Relaxed structures: In0.5625Al0.1875Ga0.25As/In0.25Ga0.75As0.25Sb0.75 on InP(001)

Each layer is strained to the substrate's lattice, and an alloy is one quasirandom cell.

A superlattice of the two layers (Al4As32Ga22In22Sb16), relaxed in r2SCAN:
96
Lattice="8.3226 0 0 0 8.3226 0 0 0 36.6357" pbc="T T T"
In 4.167 0.003 0.597
Ga 4.217 4.153 0.609
In 8.321 8.314 0.795
In 8.268 4.154 0.853
As 2.243 4.152 2.104
As 6.067 4.077 2.243
As 2.138 8.32 2.25
As 6.186 0.093 2.297
Al 6.177 2.106 3.72
In 2.161 6.188 3.749
In 6.175 6.225 3.732
In 2.152 2.123 3.758
As 8.209 2.192 5.125
As 8.312 6.138 5.215
As 4.287 2.076 5.301
As 4.185 6.245 5.397
In 8.258 0.022 6.641
Ga 8.263 4.148 6.632
Al 4.209 0.015 6.692
Ga 4.21 4.144 6.684
As 2.067 4.143 7.923
As 2.172 0.008 8.015
As 6.245 4.153 8.118
As 6.132 8.32 8.218
In 2.116 2.104 9.538
Al 6.211 2.103 9.536
In 2.113 6.209 9.534
Ga 6.209 6.205 9.542
As 8.222 2.064 10.91
As 8.215 6.257 10.943
As 4.267 2.179 11.035
As 4.271 6.145 11.067
In 4.233 0.019 12.542
In 8.244 0.02 12.526
Ga 4.214 4.143 12.505
In 8.283 4.144 12.465
As 2.169 4.16 13.875
As 2.069 0 14.004
As 6.165 4.05 14
As 6.248 0.11 14.223
In 2.082 2.119 15.521
In 2.087 6.203 15.517
In 6.241 6.157 15.534
Al 6.234 2.171 15.579
As 4.241 2.204 17.016
As 8.238 2.214 17.037
As 4.166 6.148 17.083
As 8.32 6.135 17.101
In 4.261 0.029 18.48
In 8.196 0.022 18.524
Ga 4.109 4.166 18.502
Ga 0.057 4.165 18.562
As 2.119 4.229 19.961
Sb 6.209 4.147 20.073
Sb 2.095 8.257 20.125
As 6.197 0.017 20.223
Ga 6.156 2.023 21.64
In 2.175 2.214 21.63
Ga 2.182 6.117 21.579
Ga 6.148 6.299 21.58
As 4.182 6.215 23.062
Sb 8.312 6.216 23.062
As 4.259 2.079 23.192
Sb 8.241 2.08 23.203
Ga 4.218 4.181 24.515
Ga 4.199 8.277 24.519
Ga 8.273 4.194 24.684
Ga 8.308 8.267 24.68
Sb 2.118 4.227 26.098
Sb 2.128 8.237 26.124
Sb 6.206 4.177 26.218
Sb 6.218 8.312 26.254
In 2.084 2.074 27.813
Ga 6.236 2.126 27.823
Ga 2.092 6.23 27.771
Ga 6.234 6.208 27.81
Sb 4.16 6.174 29.348
Sb 0.002 6.193 29.367
Sb 8.24 2.148 29.513
Sb 4.242 2.168 29.486
Ga 0.067 4.224 31.103
Ga 4.1 4.223 31.064
In 4.28 8.282 31.092
In 8.172 8.279 31.199
As 2.115 4.277 32.517
Sb 6.212 4.203 32.617
Sb 2.118 8.22 32.748
As 6.162 8.307 32.882
Ga 6.13 2.072 34.189
In 2.189 2.244 34.166
Ga 2.2 6.09 34.221
Ga 6.133 6.267 34.246
Sb 8.238 2.103 35.694
As 4.172 6.123 35.734
Sb 0.004 6.201 35.667
As 4.249 2.194 35.759
